Relaxed structures: Cmcm ZrSi2(021) on P6/mmm LaCu2(0001)

3 cells of ZrSi2(021) on 6 of LaCu2(0001), with [1-12] along [11-20]; the film is strained by +3.9% and +0.5% in the plane and −0.9% along its normal. The learned potential PET-MAD placed the film on the substrate, for up to three pairs of terminations. DFT then relaxed up to 6 Å on each side of the interface, with the rest of the substrate held and the rest of the film rigid, and the same atoms of each slab alone.

The interface (36 Cu, 18 La, 48 Si and 24 Zr atoms), relaxed in r2SCAN+rVV10:
126
Lattice="-8.5666 0 0 2.1417 -11.1284 0 0 0 35.84" pbc="T T F"
La -4.281 -7.425 6.747
La 0.002 -7.425 6.747
La -6.423 -3.716 6.747
La -2.14 -3.716 6.747
La -8.565 -0.006 6.747
La -4.281 -0.006 6.747
Cu -4.279 -9.896 8.381
Cu 0.004 -9.896 8.381
Cu -6.423 -8.659 8.383
Cu -2.139 -8.659 8.383
Cu -6.421 -6.186 8.381
Cu -2.138 -6.186 8.381
Cu -4.281 -4.95 8.383
Cu 0.002 -4.95 8.383
Cu -4.279 -2.477 8.381
Cu 0.004 -2.477 8.381
Cu -6.423 -1.24 8.383
Cu -2.139 -1.24 8.383
La -4.29 -7.425 10.339
La -0.007 -7.425 10.339
La -6.432 -3.716 10.339
La -2.149 -3.716 10.339
La -4.29 -0.006 10.339
La -0.007 -0.006 10.339
Cu -2.132 -8.707 12.127
Cu -6.411 -6.123 12.124
Cu -4.343 -2.468 12.133
Cu -6.475 -1.186 12.131
Cu 0.015 -9.895 12.205
Cu -2.126 -6.224 12.171
Cu -4.301 -4.959 12.158
Cu -0.07 -2.65 12.238
Cu -2.164 -1.286 12.203
Cu -4.349 -9.823 12.322
Cu -6.513 -8.456 12.747
Cu 0.017 -5.178 12.814
La -0.065 -0.036 13.945
La -2.377 -3.84 14.083
La -6.46 -3.477 14.098
La -4.265 -0.056 14.133
La -4.024 -7.375 14.152
Cu -6.721 -6.363 14.449
La -0.515 -7.85 14.568
Cu -0.075 -5.245 15.593
Cu -4.729 -5.181 15.744
Cu -2.18 -1.479 15.707
Cu -4.029 -9.73 15.796
Cu -6.324 -8.441 15.756
Cu -6.875 -0.971 15.912
Cu -0.258 -2.85 16.029
Cu 0.499 -10.211 16.174
Cu -4.542 -2.29 16.316
Cu -2.51 -5.496 16.669
Cu -1.915 -9.329 16.834
Si -6.527 -6.358 16.837
Si -5.837 -10.25 17.043
Si -6.851 -2.873 17.125
Si -2.257 -3.279 17.311
Si -3.128 -0.234 17.379
Si -1.389 -7.231 17.567
Zr -4.226 -7.874 18.075
Zr -4.867 -4.283 18.245
Zr 0.085 -4.938 18.34
Zr -5.656 -0.402 18.256
Zr 0.782 -8.64 18.406
Zr -0.599 -1.252 18.371
Si -2.647 -5.658 19.118
Si -3.359 -1.939 19.097
Si -2.01 -9.298 19.191
Si -6.17 -6.392 19.287
Si -5.428 -10.026 19.371
Si -6.777 -2.645 19.441
Si 1.006 -10.566 20.34
Si 0.309 -6.838 20.346
Si -0.384 -3.129 20.341
Si -3.125 -7.608 20.68
Si -4.528 -0.186 20.746
Si -3.798 -3.906 20.759
Zr -5.82 -8.204 21.379
Zr -6.512 -4.532 21.377
Zr -7.235 -0.785 21.388
Zr -1.531 -5.325 21.645
Zr -0.83 -9.031 21.651
Zr -2.254 -1.621 21.658
Si -3.543 -9.652 22.328
Si -4.257 -5.943 22.328
Si -4.971 -2.233 22.328
Si 1.604 -10.404 22.677
Si 0.89 -6.694 22.677
Si 0.176 -2.985 22.677
Si -0.569 -10.92 23.618
Si -1.283 -7.211 23.618
Si -1.997 -3.501 23.618
Si -4.702 -7.965 23.969
Si -5.416 -4.255 23.969
Si -6.13 -0.546 23.969
Zr 1.17 -8.572 24.629
Zr 0.456 -4.863 24.629
Zr -0.258 -1.153 24.629
Zr -2.435 -9.396 24.884
Zr -3.149 -5.687 24.884
Zr -3.863 -1.978 24.884
Si -5.121 -9.999 25.534
Si -5.835 -6.29 25.534
Si -6.549 -2.58 25.534
Si 0.042 -10.758 25.964
Si -0.672 -7.049 25.964
Si -1.386 -3.34 25.964
Si -2.84 -7.56 26.875
Si -3.554 -3.851 26.875
Si -4.268 -0.141 26.875
Si -6.347 -8.324 27.285
Si -7.061 -4.614 27.285
Si -7.775 -0.905 27.285
Zr -0.511 -8.959 27.954
Zr -1.225 -5.25 27.954
Zr -1.939 -1.54 27.954
Zr -4.042 -9.758 28.115
Zr -4.756 -6.048 28.115
Zr -5.47 -2.339 28.115
Si 1.892 -10.315 28.705
Si 1.178 -6.606 28.705
Si 0.464 -2.896 28.705
Si -2.652 -7.519 29.179
Si -3.366 -3.81 29.179
Si -4.08 -0.101 29.179

The strained slab of Cmcm ZrSi2(021) alone (48 Si and 24 Zr atoms), relaxed in r2SCAN+rVV10:
72
Lattice="-8.5666 0 0 2.1417 -11.1284 0 0 0 25.6" pbc="T T F"
Si -5.625 -10.107 6.757
Si -6.339 -6.397 6.757
Si -7.053 -2.688 6.757
Si -0.866 -11.011 7.175
Si -1.579 -7.302 7.175
Si -2.293 -3.592 7.175
Zr -4.232 -7.867 7.846
Zr -4.946 -4.158 7.846
Zr -5.66 -0.448 7.846
Zr 0.837 -8.669 8.013
Zr 0.123 -4.96 8.013
Zr -0.59 -1.251 8.013
Si -1.908 -9.31 8.621
Si -2.622 -5.601 8.621
Si -3.336 -1.891 8.621
Si -5.466 -10.083 9.06
Si -6.18 -6.373 9.06
Si -6.894 -2.664 9.06
Si 0.958 -10.581 9.981
Si 0.244 -6.872 9.981
Si -0.47 -3.162 9.981
Si -3.126 -7.617 10.396
Si -3.84 -3.907 10.396
Si -4.554 -0.198 10.396
Zr -5.822 -8.22 11.046
Zr -6.536 -4.51 11.046
Zr -7.25 -0.801 11.046
Zr -0.858 -9.053 11.325
Zr -1.571 -5.343 11.325
Zr -2.285 -1.634 11.325
Si -3.556 -9.658 11.985
Si -4.27 -5.948 11.985
Si -4.984 -2.239 11.985
Si 1.591 -10.409 12.334
Si 0.877 -6.7 12.334
Si 0.163 -2.99 12.334
Si -0.582 -10.926 13.276
Si -1.296 -7.216 13.276
Si -2.01 -3.507 13.276
Si -4.716 -7.97 13.626
Si -5.429 -4.261 13.626
Si -6.143 -0.551 13.626
Zr 1.157 -8.578 14.286
Zr 0.443 -4.868 14.286
Zr -0.271 -1.159 14.286
Zr -2.449 -9.402 14.542
Zr -3.162 -5.692 14.542
Zr -3.876 -1.983 14.542
Si -5.135 -10.005 15.192
Si -5.848 -6.295 15.192
Si -6.562 -2.586 15.192
Si 0.029 -10.764 15.621
Si -0.685 -7.054 15.621
Si -1.399 -3.345 15.621
Si -2.854 -7.566 16.532
Si -3.567 -3.856 16.532
Si -4.281 -0.147 16.532
Si -6.36 -8.329 16.942
Si -7.074 -4.62 16.942
Si -7.788 -0.91 16.942
Zr -0.525 -8.964 17.612
Zr -1.238 -5.255 17.612
Zr -1.952 -1.545 17.612
Zr -4.056 -9.763 17.773
Zr -4.769 -6.054 17.773
Zr -5.483 -2.344 17.773
Si 1.879 -10.32 18.363
Si 1.165 -6.611 18.363
Si 0.451 -2.902 18.363
Si -2.665 -7.525 18.836
Si -3.379 -3.815 18.836
Si -4.093 -0.106 18.836

The interface (36 Cu, 18 La, 48 Si and 24 Zr atoms), relaxed in r2SCAN+rVV10:
126
Lattice="-8.5666 0 0 2.1417 -11.1284 0 0 0 38.4" pbc="T T F"
Cu -4.278 -9.883 7.524
Cu 0.005 -9.883 7.524
Cu -6.42 -8.647 7.521
Cu -2.137 -8.647 7.521
Cu -6.42 -6.173 7.524
Cu -2.136 -6.173 7.524
Cu -4.278 -4.938 7.521
Cu 0.005 -4.938 7.521
Cu -4.278 -2.464 7.524
Cu 0.006 -2.464 7.524
Cu -6.42 -1.228 7.521
Cu -2.137 -1.228 7.521
La -6.419 -11.123 9.28
La -2.136 -11.123 9.28
La -4.277 -7.414 9.28
La 0.006 -7.414 9.28
La -6.419 -3.704 9.28
La -2.136 -3.704 9.28
Cu -4.282 -9.889 11.203
Cu 0.001 -9.889 11.203
Cu -6.426 -8.652 11.205
Cu -2.143 -8.652 11.205
Cu -6.424 -6.179 11.203
Cu -2.141 -6.179 11.203
Cu -4.284 -4.943 11.205
Cu -0.001 -4.943 11.205
Cu -4.282 -2.47 11.203
Cu 0.001 -2.47 11.203
Cu -6.426 -1.233 11.205
Cu -2.143 -1.233 11.205
La -2.153 -11.119 13.006
La -4.32 -7.385 13.07
La -0.017 -7.404 13.107
La -6.411 -3.703 13.111
La -2.132 -3.736 13.084
La -0.01 -0.01 13.054
Cu -4.386 -9.869 14.908
Cu -0.033 -9.906 14.888
Cu -2.205 -8.593 14.912
Cu -2.116 -1.261 14.912
Cu -6.51 -8.672 14.988
Cu -6.46 -6.18 15.027
Cu -4.279 -4.925 15.028
Cu -4.278 -2.456 14.974
Cu 0.045 -2.531 14.997
Cu -6.441 -1.221 14.958
Cu -2.119 -6.175 15.104
Cu 0.02 -4.998 15.125
La -2.194 -10.967 16.618
La -4.439 -7.388 16.802
La -2.057 -3.692 16.846
La -0.109 -0.151 16.898
La -6.311 -3.672 16.986
La 0.006 -7.735 17.168
Si -2.855 -8.825 18.798
Si -3.869 -5.067 18.862
Si -4.514 -1.58 18.877
Si 0.362 -2.282 19.235
Si -6.713 -9.483 19.281
Si 1.085 -5.791 19.27
Zr -0.848 -10.286 19.992
Zr -1.658 -6.438 19.991
Zr -4.376 -11.027 20.131
Zr -2.314 -2.797 20.082
Zr -5.151 -7.281 20.214
Zr -5.87 -3.621 20.302
Si 0.684 -7.884 20.738
Si -0.667 -0.512 20.692
Si -0.038 -4.213 20.814
Si -2.755 -8.698 21.157
Si -3.524 -4.981 21.21
Si -4.213 -1.298 21.196
Si -4.915 -9.211 22.11
Si -6.367 -1.759 22.149
Si -5.655 -5.51 22.172
Si 0.22 -9.94 22.499
Si -0.505 -6.246 22.509
Si -1.206 -2.531 22.546
Zr -2.491 -10.557 23.157
Zr -3.203 -6.866 23.174
Zr -3.926 -3.144 23.198
Zr -6.793 -7.685 23.419
Zr -7.508 -3.964 23.446
Zr -8.22 -0.244 23.418
Si -0.938 -8.286 24.115
Si -1.652 -4.577 24.115
Si -2.366 -0.867 24.115
Si -4.358 -9.037 24.464
Si -5.072 -5.328 24.464
Si -5.786 -1.619 24.464
Si -6.531 -9.554 25.405
Si -7.245 -5.845 25.405
Si -7.959 -2.135 25.405
Si -1.384 -10.308 25.756
Si -2.098 -6.599 25.756
Si -2.811 -2.889 25.756
Zr -4.078 -10.916 26.416
Zr -4.792 -7.206 26.416
Zr -5.505 -3.497 26.416
Zr 0.169 -8.03 26.671
Zr -0.544 -4.321 26.671
Zr -1.258 -0.611 26.671
Si -2.516 -8.633 27.321
Si -3.23 -4.923 27.321
Si -3.944 -1.214 27.321
Si -5.92 -9.392 27.751
Si -6.634 -5.683 27.751
Si -7.348 -1.973 27.751
Si 0.478 -9.903 28.662
Si -0.235 -6.194 28.662
Si -0.949 -2.484 28.662
Si -3.028 -10.667 29.072
Si -3.742 -6.958 29.072
Si -4.456 -3.248 29.072
Zr -6.473 -7.593 29.741
Zr -7.187 -3.883 29.741
Zr -7.901 -0.174 29.741
Zr -1.437 -8.391 29.902
Zr -2.151 -4.682 29.902
Zr -2.865 -0.973 29.902
Si -4.07 -8.949 30.492
Si -4.783 -5.239 30.492
Si -5.497 -1.53 30.492
Si 0.667 -9.863 30.966
Si -0.047 -6.153 30.966
Si -0.761 -2.444 30.966
